Relaxed structures: Zr5AlPb2

Films of Zr5AlPb2 with (101) faces were cut to different thicknesses. Each has the bulk's composition, and bare surfaces. The in-plane lattice was held at the bulk's, and all atoms relaxed.

Zr5AlPb2 (I4/mcm), relaxed in PBEsol:
{"group": "I4/mcm", "cell": {"a": 11.239, "c": 5.49}, "sites": [["Al", "4a", 0, 0, 0.25], ["Pb", "8h", 0.165, 0.335, 0.5], ["Zr", "4b", 0, 0.5, 0.25], ["Zr", "16k", 0.0755, 0.2133, 0]]}

The (101) surface of Zr5AlPb2 (I4/mcm), 4.9 Å film, relaxed in r2SCAN:
16
Lattice="8.4768 -0.0074 0 -0.9106 8.4277 0 0 0 17.1877" pbc="T T F"
Pb 3.863 1.577 6.805
Zr 6.283 6.076 6.962
Pb 0.438 4.705 7.316
Al 7.936 0.304 7.382
Zr 1.368 7.566 7.371
Zr 3.609 4.468 7.5
Zr 6.419 2.983 7.627
Zr 1.343 2.09 8.601
Zr 4.415 7.955 8.587
Zr -0.66 7.062 9.56
Zr 2.149 5.577 9.688
Al 7.21 1.306 9.806
Zr 4.391 2.479 9.816
Pb 5.32 5.34 9.871
Zr 7.952 3.961 10.226
Pb 2.806 0.04 10.383

The (101) surface of Zr5AlPb2 (I4/mcm), 4.9 Å film, relaxed in PBEsol:
16
Lattice="8.4073 -0.0003 0 -0.8961 8.3594 0 0 0 17.1877" pbc="T T F"
Pb 3.846 1.573 6.848
Zr 6.205 6.021 7.01
Pb 0.446 4.667 7.284
Al 7.868 0.323 7.366
Zr 1.371 7.5 7.367
Zr 3.591 4.463 7.533
Zr 6.373 2.989 7.678
Zr 1.329 2.087 8.597
Zr 4.39 7.882 8.59
Zr -0.653 6.98 9.51
Zr 2.128 5.506 9.655
Al 7.155 1.287 9.822
Zr 4.348 2.469 9.821
Pb 5.274 5.302 9.904
Zr 7.921 3.948 10.177
Pb 2.77 0.036 10.34

The (101) surface of Zr5AlPb2 (I4/mcm), 7.4 Å film, relaxed in r2SCAN:
24
Lattice="8.4768 -0.0074 0 -0.9106 8.4277 0 0 0 19.6541" pbc="T T F"
Zr 6.413 6.132 6.657
Pb 3.715 1.75 6.894
Al 7.983 0.344 7.328
Zr 3.546 4.689 7.314
Zr 1.266 7.626 7.31
Zr 6.465 2.88 7.587
Pb 0.373 4.752 7.724
Zr 4.415 7.905 8.167
Zr 1.23 2.088 8.833
Pb 5.44 5.302 9.447
Zr -0.726 7.171 9.658
Al 7.101 1.188 9.827
Zr 2.463 5.468 9.827
Zr 4.496 2.479 9.996
Pb 1.981 8.411 10.207
Zr 7.71 3.875 10.821
Zr 4.678 7.669 11.487
Pb 1.974 3.314 11.93
Zr 0.374 0.744 12.067
Al 6.167 1.976 12.326
Zr 4.736 4.508 12.345
Zr 1.572 6.462 12.34
Pb 7.11 6.31 12.76
Zr 3.612 1.039 12.997

The (101) surface of Zr5AlPb2 (I4/mcm), 7.4 Å film, relaxed in PBEsol:
24
Lattice="8.4073 -0.0003 0 -0.8961 8.3594 0 0 0 19.6541" pbc="T T F"
Zr 6.348 6.07 6.726
Pb 3.68 1.735 6.942
Al 7.916 0.37 7.333
Zr 1.276 7.547 7.348
Zr 3.502 4.65 7.363
Zr 6.391 2.889 7.629
Pb 0.376 4.703 7.743
Zr 4.387 7.842 8.197
Zr 1.224 2.082 8.854
Pb 5.406 5.275 9.468
Zr -0.704 7.124 9.636
Al 7.047 1.189 9.827
Zr 2.453 5.432 9.827
Zr 4.471 2.474 10.018
Pb 1.981 8.352 10.186
Zr 7.659 3.854 10.8
Zr 4.642 7.613 11.457
Pb 1.949 3.29 11.911
Zr 0.401 0.718 12.025
Al 6.14 1.965 12.321
Zr 4.68 4.488 12.306
Zr 1.563 6.393 12.291
Pb 7.052 6.258 12.712
Zr 3.568 1.014 12.928

The (101) surface of Zr5AlPb2 (I4/mcm), 9.9 Å film, relaxed in r2SCAN:
32
Lattice="8.4768 -0.0074 0 -0.9106 8.4277 0 0 0 22.1204" pbc="T T F"
Zr 6.422 6.129 6.736
Pb 3.776 1.785 6.901
Zr 3.543 4.73 7.246
Al 7.984 0.362 7.327
Zr 1.307 7.671 7.347
Zr 6.524 2.909 7.582
Pb 0.43 4.753 7.588
Zr 4.397 7.927 8.23
Zr 1.276 2.085 8.788
Pb 5.346 5.301 9.486
Zr -0.739 7.136 9.609
Al 7.117 1.191 9.799
Zr 2.4 5.462 9.755
Zr 4.516 2.44 10.007
Pb 1.954 8.395 10.356
Zr 7.706 3.882 10.613
Zr 4.721 7.78 11.507
Pb 1.996 3.275 11.764
Zr 0.345 0.801 12.114
Al 6.221 2.043 12.322
Zr 1.55 6.208 12.366
Zr 4.69 4.533 12.511
Pb 7.082 6.361 12.634
Zr 3.585 1.156 13.332
Zr 8.03 3.735 13.89
Zr 6.814 0.325 14.538
Pb 3.52 6.916 14.532
Al 5.354 2.872 14.793
Zr 2.643 3.998 14.773
Zr 0.407 6.939 14.875
Pb 1.085 1.456 15.22
Zr 6.006 5.533 15.384

The (101) surface of Zr5AlPb2 (I4/mcm), 9.9 Å film, relaxed in PBEsol:
32
Lattice="8.4073 -0.0003 0 -0.8961 8.3594 0 0 0 22.1204" pbc="T T F"
Zr 6.351 6.079 6.836
Pb 3.755 1.79 6.953
Zr 3.502 4.715 7.31
Al 7.91 0.396 7.351
Zr 1.323 7.614 7.432
Pb 0.446 4.715 7.593
Zr 6.459 2.945 7.658
Zr 4.36 7.864 8.285
Zr 1.268 2.091 8.822
Pb 5.298 5.275 9.543
Zr -0.723 7.082 9.6
Al 7.057 1.19 9.813
Zr 2.377 5.43 9.775
Zr 4.48 2.441 10.021
Pb 1.948 8.347 10.372
Zr 7.654 3.856 10.601
Zr 4.681 7.722 11.519
Pb 1.98 3.232 11.749
Zr 0.344 0.778 12.099
Al 6.175 2.029 12.307
Zr 1.551 6.149 12.346
Zr 4.651 4.497 12.52
Pb 7.038 6.304 12.577
Zr 3.556 1.129 13.299
Zr 7.975 3.715 13.836
Zr 6.773 0.274 14.462
Pb 3.481 6.864 14.527
Zr 2.605 3.965 14.688
Al 5.321 2.823 14.77
Zr 0.426 6.864 14.81
Pb 1.069 1.429 15.167
Zr 5.984 5.5 15.284

The (101) surface of Zr5AlPb2 (I4/mcm), 12.3 Å film, relaxed in r2SCAN:
40
Lattice="8.4768 -0.0074 0 -0.9106 8.4277 0 0 0 24.5867" pbc="T T F"
Zr 6.418 6.114 6.71
Pb 3.767 1.746 6.856
Al 7.993 0.346 7.318
Zr 3.558 4.677 7.253
Zr 1.296 7.652 7.318
Zr 6.499 2.903 7.566
Pb 0.417 4.729 7.567
Zr 4.417 7.917 8.196
Zr 1.285 2.086 8.786
Pb 5.351 5.279 9.485
Zr -0.744 7.111 9.603
Zr 2.388 5.452 9.716
Al 7.134 1.199 9.786
Zr 4.503 2.405 9.972
Pb 1.952 8.374 10.29
Zr 7.72 3.896 10.647
Zr 4.739 7.751 11.433
Pb 1.982 3.322 11.814
Zr 0.36 0.799 12.082
Al 6.228 2.035 12.293
Zr 1.509 6.225 12.293
Zr 4.713 4.497 12.505
Pb 7.049 6.379 12.773
Zr 3.593 1.171 13.153
Zr 7.919 3.717 13.94
Pb 3.598 6.894 14.297
Zr 6.779 0.36 14.614
Al 5.3 2.847 14.8
Zr 0.647 7.017 14.87
Zr 2.631 4.079 14.983
Pb 1.07 1.516 15.102
Zr 5.894 5.554 15.801
Zr 3.792 0.869 16.391
Zr 7.062 2.397 17.021
Pb 0.138 4.979 17.02
Al 4.36 3.61 17.269
Zr 2.951 6.165 17.268
Zr -0.249 8.097 17.333
Pb 5.292 7.985 17.731
Zr 1.786 2.666 17.877

The (101) surface of Zr5AlPb2 (I4/mcm), 12.3 Å film, relaxed in PBEsol:
40
Lattice="8.4073 -0.0003 0 -0.8961 8.3594 0 0 0 24.5867" pbc="T T F"
Zr 6.335 6.065 6.827
Pb 3.73 1.748 6.927
Zr 3.501 4.658 7.33
Al 7.911 0.381 7.363
Zr 1.297 7.591 7.41
Zr 6.421 2.931 7.648
Pb 0.416 4.692 7.6
Zr 4.372 7.862 8.267
Zr 1.27 2.091 8.838
Pb 5.293 5.25 9.552
Zr -0.741 7.062 9.618
Al 7.07 1.21 9.816
Zr 2.356 5.418 9.756
Zr 4.457 2.404 10.009
Pb 1.937 8.322 10.325
Zr 7.667 3.883 10.661
Zr 4.702 7.702 11.449
Pb 1.96 3.287 11.828
Zr 0.356 0.777 12.08
Al 6.186 2.032 12.293
Zr 1.495 6.168 12.293
Zr 4.663 4.461 12.507
Pb 6.988 6.324 12.759
Zr 3.574 1.161 13.138
Zr 7.869 3.702 13.926
Pb 3.589 6.837 14.261
Zr 6.739 0.353 14.578
Al 5.274 2.824 14.77
Zr 0.657 6.944 14.83
Pb 1.073 1.488 15.035
Zr 2.621 4.041 14.968
Zr 5.872 5.51 15.749
Zr 3.769 0.851 16.32
Zr 7.055 2.362 16.939
Pb 0.142 4.939 16.986
Al 4.36 3.572 17.224
Zr 2.931 6.123 17.176
Zr -0.221 8.002 17.257
Pb 5.269 7.92 17.66
Zr 1.773 2.611 17.76
